Relaxed surfaces of Co2Te3O8 (C2/c)

Miller indices refer to the conventional cell with roughly a = 12.7 Å, b = 5.2 Å, c = 11.6 Å, beta = 98.9°. A slab's termination, or an adsorbate's site, needn't be the most stable one. Unless it was free, the lattice is the bulk crystal's, which may come from another functional.

A (111) slab with NH3 added as an adsorbate (16 Co, 3 H, 1 N, 64 O and 24 Te atoms), relaxed in r2SCAN with the first 34 atoms held:
108
Lattice="12.6839 0 0 -0.2741 13.7574 0 0 0 22.0763" pbc="T T F"
Te 4.873 5.308 5.865
O 6.172 6.857 5.904
Te 4.734 12.186 5.865
O 6.036 13.734 5.903
O 3.433 3.602 5.98
O 3.295 10.481 5.982
O 3.417 6.471 6.127
O 3.28 13.351 6.127
Co 3.624 1.526 6.257
Co 3.487 8.403 6.258
O 11.671 1.423 6.389
O 11.535 8.302 6.388
O 7.864 2.102 6.519
O 7.726 8.983 6.52
O 1.745 1.928 6.756
O 1.608 8.805 6.758
Co 9.845 1.665 6.885
Co 9.709 8.543 6.885
Te 1.809 3.83 7.055
Te 1.671 10.708 7.056
O 5.105 1.916 7.419
O 4.966 8.794 7.422
Te 6.737 0.936 7.524
Te 6.6 7.816 7.524
O 5.362 4.929 7.638
O 5.223 11.809 7.638
Te 8.029 4.108 7.707
O 9.074 6.852 7.682
Te 7.893 10.986 7.706
O 8.937 13.732 7.683
O 9.794 3.436 7.755
O 9.659 10.315 7.752
Te 0.016 1.144 7.916
Te -0.121 8.023 7.915
O 0.178 3.037 8.435
O 0.041 9.912 8.44
O 2.777 3.809 8.664
O 2.645 10.684 8.665
Co 4.816 3.389 8.78
Co 4.7 10.272 8.796
O 7.162 2.877 8.9
O 7.023 9.758 8.904
O 11.083 1.345 9.074
O 10.945 8.22 9.073
Co 11.023 3.529 9.343
O 8.283 5.061 9.403
O 11.067 5.53 9.399
Co 10.885 10.407 9.357
O 8.152 11.936 9.408
O 10.932 12.41 9.405
Te 9.598 6.684 9.496
Te 9.46 13.557 9.498
Te 2.941 0.199 10.079
Te 2.801 7.081 10.089
O 1.463 1.342 10.171
O 4.239 1.805 10.161
Co 1.507 3.342 10.222
O 1.336 8.232 10.195
O 4.13 8.696 10.18
Co 1.38 10.232 10.234
O 1.456 5.532 10.51
O 1.3 12.41 10.501
O 5.356 3.983 10.659
O 5.272 10.879 10.698
Co 7.694 3.507 10.772
Co 7.588 10.35 10.803
O 9.75 3.067 10.91
O 9.61 9.925 10.908
O 12.352 3.841 11.131
O 12.219 10.712 11.142
Te 12.511 5.738 11.657
Te 12.39 12.584 11.67
O 2.726 3.427 11.816
O 2.64 10.343 11.814
O 3.462 0.024 11.891
O 7.121 2.009 11.946
Te 4.497 2.76 11.869
O 3.32 6.906 11.904
O 7.016 8.8 11.933
Te 4.396 9.64 11.877
Te 5.778 5.938 12.042
O 7.416 4.967 12.131
Te 5.749 12.798 12.105
O 7.373 11.809 12.202
Te 10.738 3.05 12.503
Te 10.558 9.893 12.532
Co 2.676 5.201 12.675
Co 2.584 12.097 12.696
O 10.794 4.957 12.797
O 10.588 11.783 12.851
O 4.656 4.748 13.038
O 4.586 11.669 13.108
O 0.853 5.452 13.185
O 0.744 12.31 13.195
O 9.218 0.62 13.329
Co 8.901 5.339 13.298
Co 8.78 12.409 13.438
O 8.952 7.231 13.464
O 9.103 3.329 13.591
O 8.954 9.96 13.618
Te 7.71 1.673 13.692
O 6.18 6.878 13.661
Te 7.521 8.427 13.709
O 6.256 13.751 13.716
N 8.406 12.137 15.447
H 7.42 12.319 15.615
H 8.603 11.167 15.663
H 8.945 12.726 16.072

A (111) slab with NH3 added as an adsorbate (16 Co, 3 H, 1 N, 64 O and 24 Te atoms), relaxed in r2SCAN with the first 34 atoms held:
108
Lattice="12.6839 0 0 -0.2741 13.7574 0 0 0 22.0763" pbc="T T F"
Te 4.873 5.308 5.865
O 6.172 6.857 5.904
Te 4.734 12.186 5.865
O 6.036 13.734 5.903
O 3.433 3.602 5.98
O 3.295 10.481 5.982
O 3.417 6.471 6.127
O 3.28 13.351 6.127
Co 3.624 1.526 6.257
Co 3.487 8.403 6.258
O 11.671 1.423 6.389
O 11.535 8.302 6.388
O 7.864 2.102 6.519
O 7.726 8.983 6.52
O 1.745 1.928 6.756
O 1.608 8.805 6.758
Co 9.845 1.665 6.885
Co 9.709 8.543 6.885
Te 1.809 3.83 7.055
Te 1.671 10.708 7.056
O 5.105 1.916 7.419
O 4.966 8.794 7.422
Te 6.737 0.936 7.524
Te 6.6 7.816 7.524
O 5.362 4.929 7.638
O 5.223 11.809 7.638
Te 8.029 4.108 7.707
O 9.074 6.852 7.682
Te 7.893 10.986 7.706
O 8.937 13.732 7.683
O 9.794 3.436 7.755
O 9.659 10.315 7.752
Te 0.016 1.144 7.916
Te -0.121 8.023 7.915
O 0.181 3.032 8.445
O 0.042 9.909 8.438
O 2.778 3.804 8.665
O 2.639 10.692 8.665
Co 4.821 3.386 8.785
Co 4.681 10.276 8.787
O 7.163 2.878 8.904
O 7.03 9.755 8.904
O 11.082 1.343 9.075
O 10.942 8.22 9.067
Co 11.028 3.531 9.348
Co 10.892 10.404 9.342
O 8.283 5.061 9.406
O 11.071 5.53 9.39
O 8.152 11.939 9.398
O 10.927 12.405 9.379
Te 9.601 6.68 9.495
Te 9.46 13.559 9.494
Te 2.931 0.152 10.097
Te 2.804 7.141 10.101
O 1.484 1.337 10.209
O 4.258 1.792 10.187
Co 1.521 3.338 10.235
O 4.064 8.769 10.192
O 1.318 8.262 10.262
Co 1.389 10.265 10.266
O 1.246 12.428 10.398
O 1.471 5.546 10.524
O 5.375 3.994 10.666
O 5.255 10.91 10.655
Co 7.707 3.499 10.787
Co 7.592 10.376 10.783
O 9.756 3.083 10.914
O 9.625 9.941 10.908
O 12.362 3.846 11.147
O 12.21 10.736 11.139
Te 12.362 12.648 11.597
Te 12.534 5.74 11.658
O 2.747 3.433 11.829
O 7.188 1.945 11.925
Te 4.515 2.764 11.862
O 3.354 6.909 11.9
O 7.034 8.861 11.946
Te 4.369 9.74 11.907
O 2.62 10.466 11.882
O 3.199 13.701 11.903
Te 5.694 12.827 11.993
Te 5.795 5.959 12.054
O 7.367 11.921 12.077
O 7.426 4.969 12.16
Te 10.723 3.059 12.523
Te 10.594 9.955 12.516
Co 2.695 5.218 12.666
O 10.787 4.956 12.834
O 10.627 11.855 12.797
Co 2.552 12.146 12.981
O 4.676 4.785 13.055
O 4.716 11.59 13.057
O 0.872 5.464 13.192
O 0.663 12.414 13.151
Co 8.908 5.365 13.312
Co 8.772 12.25 13.328
O 8.98 7.298 13.447
O 9.1 0.421 13.511
O 6.329 0.038 13.65
O 9.092 3.277 13.6
O 8.961 10.168 13.599
Te 7.646 1.592 13.71
O 6.223 6.922 13.671
Te 7.531 8.471 13.711
N 3.05 12.778 14.913
H 3.98 13.187 14.851
H 2.397 13.474 15.255
H 3.095 12.037 15.604

A (111) slab with NH3 added as an adsorbate (16 Co, 3 H, 1 N, 64 O and 24 Te atoms), relaxed in r2SCAN with the first 34 atoms held:
108
Lattice="12.6839 0 0 -0.2741 13.7574 0 0 0 22.0763" pbc="T T F"
Te 4.873 5.308 5.865
O 6.172 6.857 5.904
Te 4.734 12.186 5.865
O 6.036 13.734 5.903
O 3.433 3.602 5.98
O 3.295 10.481 5.982
O 3.417 6.471 6.127
O 3.28 13.351 6.127
Co 3.624 1.526 6.257
Co 3.487 8.403 6.258
O 11.671 1.423 6.389
O 11.535 8.302 6.388
O 7.864 2.102 6.519
O 7.726 8.983 6.52
O 1.745 1.928 6.756
O 1.608 8.805 6.758
Co 9.845 1.665 6.885
Co 9.709 8.543 6.885
Te 1.809 3.83 7.055
Te 1.671 10.708 7.056
O 5.105 1.916 7.419
O 4.966 8.794 7.422
Te 6.737 0.936 7.524
Te 6.6 7.816 7.524
O 5.362 4.929 7.638
O 5.223 11.809 7.638
Te 8.029 4.108 7.707
O 9.074 6.852 7.682
Te 7.893 10.986 7.706
O 8.937 13.732 7.683
O 9.794 3.436 7.755
O 9.659 10.315 7.752
Te 0.016 1.144 7.916
Te -0.121 8.023 7.915
O 0.177 3.036 8.436
O 0.041 9.911 8.44
O 2.776 3.811 8.664
O 2.644 10.686 8.666
Co 4.817 3.388 8.781
Co 4.699 10.272 8.795
O 7.161 2.878 8.9
O 7.021 9.757 8.903
O 11.082 1.344 9.074
O 10.944 8.22 9.071
Co 11.024 3.53 9.342
O 8.283 5.061 9.403
O 11.067 5.53 9.4
Co 10.885 10.407 9.355
O 8.151 11.934 9.409
O 10.932 12.409 9.404
Te 9.598 6.684 9.496
Te 9.461 13.557 9.498
Te 2.939 0.194 10.082
Te 2.798 7.075 10.09
O 1.464 1.341 10.175
O 4.241 1.811 10.162
Co 1.508 3.341 10.224
O 1.337 8.233 10.189
O 4.133 8.698 10.178
Co 1.38 10.232 10.235
O 1.456 5.535 10.512
O 1.307 12.412 10.516
O 5.358 3.987 10.661
O 5.274 10.878 10.699
Co 7.695 3.504 10.772
Co 7.586 10.347 10.801
O 9.751 3.067 10.908
O 9.612 9.922 10.907
O 12.354 3.84 11.134
O 12.222 10.712 11.142
Te 12.51 5.735 11.663
Te 12.386 12.582 11.68
O 2.726 3.429 11.818
O 2.638 10.337 11.818
O 3.467 0.024 11.893
O 7.126 2.002 11.943
Te 4.497 2.761 11.867
O 3.317 6.908 11.906
O 7.024 8.793 11.935
Te 4.394 9.636 11.875
Te 5.781 5.934 12.044
O 7.419 4.963 12.133
Te 5.748 12.792 12.101
O 7.373 11.802 12.205
Te 10.739 3.045 12.501
Te 10.56 9.888 12.53
Co 2.678 5.202 12.678
Co 2.581 12.096 12.691
O 10.794 4.95 12.803
O 10.591 11.781 12.85
O 4.657 4.749 13.041
O 4.584 11.665 13.106
O 0.855 5.447 13.189
O 0.742 12.303 13.201
O 9.215 0.607 13.334
Co 8.901 5.332 13.304
Co 8.779 12.395 13.445
O 8.96 7.225 13.468
O 9.104 3.32 13.59
O 8.966 9.956 13.624
Te 7.71 1.667 13.69
O 6.193 6.87 13.665
Te 7.527 8.42 13.711
O 6.247 13.751 13.713
N 8.293 12.119 15.43
H 7.299 12.313 15.516
H 8.458 11.149 15.674
H 8.785 12.704 16.095

A (111) slab (16 Co, 64 O and 24 Te atoms), relaxed in r2SCAN with the first 34 atoms held:
104
Lattice="12.6839 0 0 -0.2741 13.7574 0 0 0 22.0763" pbc="T T F"
Te 4.873 5.308 5.865
O 6.172 6.857 5.904
Te 4.734 12.186 5.865
O 6.036 13.734 5.903
O 3.433 3.602 5.98
O 3.295 10.481 5.982
O 3.417 6.471 6.127
O 3.28 13.351 6.127
Co 3.624 1.526 6.257
Co 3.487 8.403 6.258
O 11.671 1.423 6.389
O 11.535 8.302 6.388
O 7.864 2.102 6.519
O 7.726 8.983 6.52
O 1.745 1.928 6.756
O 1.608 8.805 6.758
Co 9.845 1.665 6.885
Co 9.709 8.543 6.885
Te 1.809 3.83 7.055
Te 1.671 10.708 7.056
O 5.105 1.916 7.419
O 4.966 8.794 7.422
Te 6.737 0.936 7.524
Te 6.6 7.816 7.524
O 5.362 4.929 7.638
O 5.223 11.809 7.638
Te 8.029 4.108 7.707
O 9.074 6.852 7.682
Te 7.893 10.986 7.706
O 8.937 13.732 7.683
O 9.794 3.436 7.755
O 9.659 10.315 7.752
Te 0.016 1.144 7.916
Te -0.121 8.023 7.915
O 0.178 3.035 8.437
O 0.04 9.913 8.437
O 2.779 3.808 8.663
O 2.642 10.686 8.665
Co 4.825 3.39 8.785
Co 4.687 10.27 8.786
O 7.163 2.878 8.905
O 7.027 9.756 8.904
O 11.082 1.344 9.073
O 10.943 8.223 9.071
Co 11.025 3.531 9.348
Co 10.889 10.41 9.347
O 8.285 5.059 9.407
O 11.069 5.531 9.396
O 8.151 11.936 9.406
O 10.933 12.41 9.396
Te 9.599 6.681 9.496
Te 9.462 13.559 9.497
Te 2.939 0.198 10.078
Te 2.802 7.077 10.08
O 1.469 1.348 10.181
O 4.252 1.82 10.168
Co 1.513 3.348 10.228
O 1.332 8.227 10.181
O 4.115 8.699 10.17
Co 1.377 10.227 10.23
O 1.458 5.535 10.504
O 1.321 12.414 10.502
O 5.378 3.999 10.673
O 5.24 10.879 10.673
Co 7.714 3.487 10.792
Co 7.58 10.364 10.79
O 9.76 3.07 10.914
O 9.626 9.949 10.913
O 12.361 3.844 11.138
O 12.226 10.723 11.14
Te 12.523 5.734 11.661
Te 12.387 12.613 11.662
O 2.744 3.442 11.822
O 2.607 10.322 11.823
O 3.467 0.025 11.89
O 7.176 1.95 11.944
Te 4.509 2.768 11.869
O 3.329 6.904 11.893
O 7.042 8.826 11.939
Te 4.373 9.649 11.87
Te 5.803 5.94 12.051
Te 5.669 12.819 12.054
O 7.437 4.963 12.155
O 7.302 11.841 12.154
Te 10.73 3.049 12.522
Te 10.594 9.927 12.523
Co 2.694 5.213 12.691
Co 2.559 12.093 12.691
O 10.794 4.952 12.819
O 10.661 11.83 12.822
O 4.676 4.773 13.057
O 4.541 11.652 13.057
O 0.867 5.454 13.187
O 0.733 12.336 13.188
Co 8.916 5.352 13.321
Co 8.781 12.231 13.32
O 9.123 0.408 13.445
O 8.983 7.285 13.45
O 9.108 3.277 13.597
O 8.971 10.157 13.596
O 6.372 0.018 13.677
Te 7.668 1.569 13.715
O 6.229 6.901 13.672
Te 7.528 8.448 13.712
